Relaxed crystal structures

TlV2S4 (Imm2), relaxed in r2SCAN:
{"group": "Imm2", "cell": {"a": 3.266, "b": 16.091, "c": 5.594}, "sites": [["Tl", "2a", 0, 0, 0], ["V", "4d", 0, 0.25, 0.0113], ["S", "4d", 0, 0.1595, 0.677], ["S", "4d", 0, 0.3401, 0.679]]}

ThZr2S4 (P2/m), relaxed in r2SCAN:
{"group": "P2/m", "cell": {"a": 6.319, "b": 3.822, "c": 6.755, "beta": 108.63}, "sites": [["Th", "1g", 0.5, 0, 0.5], ["Zr", "1a", 0, 0, 0], ["Zr", "1e", 0.5, 0.5, 0], ["S", "2m", 0.7491, 0, 0.232], ["S", "2n", 0.2304, 0.5, 0.2356]]}

Lu2ThS4 (Cmmm), relaxed in r2SCAN:
{"group": "Cmmm", "cell": {"a": 7.557, "b": 10.828, "c": 3.947}, "sites": [["Th", "2a", 0, 0, 0], ["Lu", "4f", 0.25, 0.25, 0.5], ["S", "4h", 0.2619, 0, 0.5], ["S", "4i", 0, 0.2608, 0]]}

Lu2ThS4 (P2/m), relaxed in r2SCAN:
{"group": "P2/m", "cell": {"a": 6.585, "b": 3.848, "c": 6.889, "beta": 107.81}, "sites": [["Th", "1g", 0.5, 0, 0.5], ["Lu", "1a", 0, 0, 0], ["Lu", "1e", 0.5, 0.5, 0], ["S", "2m", 0.7412, 0, 0.2298], ["S", "2n", 0.2362, 0.5, 0.2347]]}

Sc2ThS4 (P2/m), relaxed in r2SCAN:
{"group": "P2/m", "cell": {"a": 6.396, "b": 3.766, "c": 6.821, "beta": 107.43}, "sites": [["Th", "1g", 0.5, 0, 0.5], ["Sc", "1a", 0, 0, 0], ["Sc", "1e", 0.5, 0.5, 0], ["S", "2m", 0.7398, 0, 0.2229], ["S", "2n", 0.2325, 0.5, 0.2285]]}

Lu2ZrS4 (P2/m), relaxed in r2SCAN:
{"group": "P2/m", "cell": {"a": 6.547, "b": 3.751, "c": 6.347, "beta": 108.59}, "sites": [["Zr", "1g", 0.5, 0, 0.5], ["Lu", "1a", 0, 0, 0], ["Lu", "1e", 0.5, 0.5, 0], ["S", "2m", 0.7465, 0, 0.2522], ["S", "2n", 0.2472, 0.5, 0.259]]}

Lu2PaS4 (P2/m), relaxed in r2SCAN:
{"group": "P2/m", "cell": {"a": 6.592, "b": 3.794, "c": 6.729, "beta": 107.74}, "sites": [["Pa", "1g", 0.5, 0, 0.5], ["Lu", "1a", 0, 0, 0], ["Lu", "1e", 0.5, 0.5, 0], ["S", "2m", 0.7426, 0, 0.2367], ["S", "2n", 0.2391, 0.5, 0.2422]]}

Lu2PaS4 (P2/m), no spin, relaxed in r2SCAN:
{"group": "P2/m", "cell": {"a": 6.564, "b": 3.793, "c": 6.67, "beta": 108.04}, "sites": [["Pa", "1g", 0.5, 0, 0.5], ["Lu", "1a", 0, 0, 0], ["Lu", "1e", 0.5, 0.5, 0], ["S", "2m", 0.7441, 0, 0.2404], ["S", "2n", 0.2398, 0.5, 0.2449]]}

Sc2ThS4 (C2/m), relaxed in r2SCAN:
{"group": "C2/m", "cell": {"a": 13.217, "b": 3.76, "c": 6.403, "beta": 99.86}, "sites": [["Th", "2a", 0, 0, 0], ["Sc", "4i", 0.2499, 0, 0.7438], ["S", "4i", 0.1367, 0, 0.3789], ["S", "4i", 0.3626, 0, 0.1292]]}

LaZr2S4 (P2/m), relaxed in r2SCAN:
{"group": "P2/m", "cell": {"a": 6.294, "b": 3.794, "c": 7.052, "beta": 107.93}, "sites": [["La", "1g", 0.5, 0, 0.5], ["Zr", "1a", 0, 0, 0], ["Zr", "1e", 0.5, 0.5, 0], ["S", "2m", 0.7441, 0, 0.2219], ["S", "2n", 0.2307, 0.5, 0.2265]]}

Lu2ThS4 (P2/m), relaxed in HSE06:
{"group": "P2/m", "cell": {"a": 6.623, "b": 3.847, "c": 6.859, "beta": 107.85}, "sites": [["Th", "1g", 0.5, 0, 0.5], ["Lu", "1a", 0, 0, 0], ["Lu", "1e", 0.5, 0.5, 0], ["S", "2m", 0.7415, 0, 0.231], ["S", "2n", 0.2367, 0.5, 0.2364]]}
